Relaxed surfaces of PbWO4 (I41/a)

Miller indices refer to the conventional cell with roughly a = 5.5 Å, c = 12.1 Å. A slab's termination, or an adsorbate's site, needn't be the most stable one. Unless it was free, the lattice is the bulk crystal's, which may come from another functional.

A (001) slab (16 O, 4 Pb and 4 W atoms), relaxed in r2SCAN+U:
24
Lattice="5.4854 0 0 0 5.4854 0 0 0 25.7313" pbc="T T F"
O 1.127 3.259 7.502
O 4.359 4.969 7.502
Pb 2.743 1.371 8.454
W 0 4.114 8.529
O 4.546 2.841 9.462
O 0.94 5.387 9.462
O 1.9 2.786 10.313
O 3.585 5.442 10.313
W 2.743 4.114 11.225
Pb 0 1.371 11.355
O 3.97 3.383 12.27
O 1.516 4.845 12.27
O 3.97 0.64 13.462
O 1.516 2.103 13.462
Pb 0 4.114 14.376
W 2.743 1.371 14.506
O 1.9 0.043 15.419
O 3.585 2.7 15.419
O 4.546 0.098 16.269
O 0.94 2.645 16.269
W 0 1.371 17.202
Pb 2.743 4.114 17.277
O 1.127 0.517 18.229
O 4.359 2.226 18.229

A (101) slab (24 O, 6 Pb and 6 W atoms), relaxed in r2SCAN+U:
36
Lattice="5.4854 0 0 -2.7427 6.6032 0 0 0 28.462" pbc="T T F"
O 3.172 2.264 7.443
Pb 1.449 0.186 7.586
O -0.571 4.507 7.985
O 2.26 5.444 8.393
W -1.223 2.971 8.615
O 0.143 1.79 8.848
O 2.737 0.271 9.526
W 1.348 5.706 9.881
O 3.396 3.193 10.18
O 0.656 4.221 10.606
O 2.537 6.346 11.038
Pb 1.43 1.867 11.113
Pb -1.37 4.53 12.382
O 2.859 0.081 12.472
O -0.612 2.125 12.889
O 2.153 3.083 13.314
W 4.131 0.659 13.589
O 2.678 6.056 13.917
O 0.064 4.64 14.545
W 1.354 3.434 14.873
O 3.333 1.01 15.148
O 0.612 1.968 15.573
O 2.627 4.012 15.99
Pb -1.372 6.167 16.08
Pb 4.056 2.226 17.349
O 0.206 4.351 17.424
O 2.087 6.475 17.856
O 2.089 0.9 18.282
W 1.394 4.99 18.581
O 2.748 3.822 18.936
O -0.143 2.303 19.614
W 1.223 1.122 19.847
O 0.482 5.253 20.069
O -2.172 6.189 20.477
Pb -1.449 3.906 20.876
O 2.313 1.829 21.019

A (213) slab (40 O, 10 Pb and 10 W atoms), relaxed in r2SCAN+U:
60
Lattice="7.1502 0 0 2.1041 12.0838 0 0 0 26.8234" pbc="T T F"
O 7.362 11.436 7.686
Pb 3.882 9.363 8.66
O 3.259 11.69 8.671
O 3.39 1.283 9.204
O 5.133 7.166 9.333
O 8.63 9.538 9.325
W 7.459 10.915 9.308
W 1.779 0.854 9.766
O 0.73 2.323 9.762
O 5.795 10.312 9.761
Pb 5.393 2.506 10.105
O 5.865 0.242 10.37
O 8.281 7.113 10.424
Pb 1.668 4.694 10.532
O 6.466 5 10.739
W 5.389 6.45 10.91
O 3.445 8.938 10.951
O 1.815 0.11 11.41
O 3.799 5.81 11.443
W 1.752 8.446 11.418
O 3.219 2.618 11.687
O 7.845 9.871 11.827
O 5.928 7.707 12.073
Pb 5.299 10.15 12.242
O 6.146 2.584 12.409
O 1.294 4.305 12.848
Pb 8.892 12.035 12.821
O 1.921 7.648 13.003
O 4.286 0.443 13.227
W 3.262 1.89 13.306
W 6.83 3.823 13.518
O 5.807 5.269 13.596
O 3.125 10.148 13.82
O 1.648 1.408 13.975
Pb 3.304 5.762 14.002
O 3.947 3.129 14.414
Pb 6.897 7.647 14.581
O 6.268 10.089 14.75
O 4.351 7.925 14.997
O 6.873 3.095 15.136
O 1.127 5.603 15.413
W 3.294 9.35 15.406
O 8.397 11.986 15.381
O 1.601 8.859 15.872
W 6.807 11.347 15.914
O 3.626 0.713 16.084
Pb 1.274 1.019 16.292
O 3.915 10.683 16.399
O 4.227 5.471 16.454
Pb 4.699 3.207 16.719
O 2.212 3.39 17.061
W 1.163 4.859 17.057
O 6.401 7.484 17.063
W 4.737 6.881 17.515
O 3.567 8.259 17.499
O 7.063 10.63 17.49
O 6.702 4.43 17.619
O 1.787 6.107 18.153
Pb 8.315 8.433 18.163
O 4.835 6.361 19.137

A (112) slab (32 O, 8 Pb and 8 W atoms), relaxed in r2SCAN+U with the first 22 atoms held:
48
Lattice="7.1502 0 0 0 7.7575 0 0 0 28.0244" pbc="T T F"
O 6.189 3.4 11.556
O 1.302 5.193 11.703
O 5.814 6.297 12.135
Pb 6.834 0.97 12.383
W 3.259 2.909 12.383
W 6.834 4.848 12.383
Pb 3.259 6.788 12.383
O 4.278 1.46 12.631
O 1.64 2.564 13.063
O 3.904 4.358 13.21
O 1.108 7.133 13.887
O 6.88 4.503 14.138
O 4.084 7.278 14.814
O 6.348 1.315 14.962
O 3.71 2.419 15.394
W 4.73 0.97 15.641
Pb 1.154 2.909 15.641
Pb 4.73 4.848 15.641
W 1.154 6.788 15.641
O 2.174 5.339 15.889
O 6.686 6.443 16.321
O 1.8 0.479 16.469
O 5.214 6.887 7.556
O 1.172 7.325 8.443
O 3.441 1.323 8.605
O 0.766 2.469 8.902
W 1.81 1.031 9.216
Pb 5.402 2.741 9.232
Pb 1.688 5.009 9.205
W 5.389 6.756 9.25
O 6.512 5.362 9.544
O 3.78 6.273 9.916
O 5.922 0.603 9.986
O 3.23 3.27 10.632
O 1.832 0.664 10.982
O 6.157 3.215 17.042
O 4.758 0.609 17.392
O 2.066 3.276 18.039
O 4.208 5.363 18.109
O 1.476 6.274 18.48
Pb 2.586 1.138 18.793
W 6.178 2.848 18.809
W 2.599 4.88 18.775
Pb 6.3 6.627 18.819
O 0.072 1.41 19.123
O 4.547 2.556 19.42
O 6.816 4.311 19.581
O 2.774 4.749 20.468
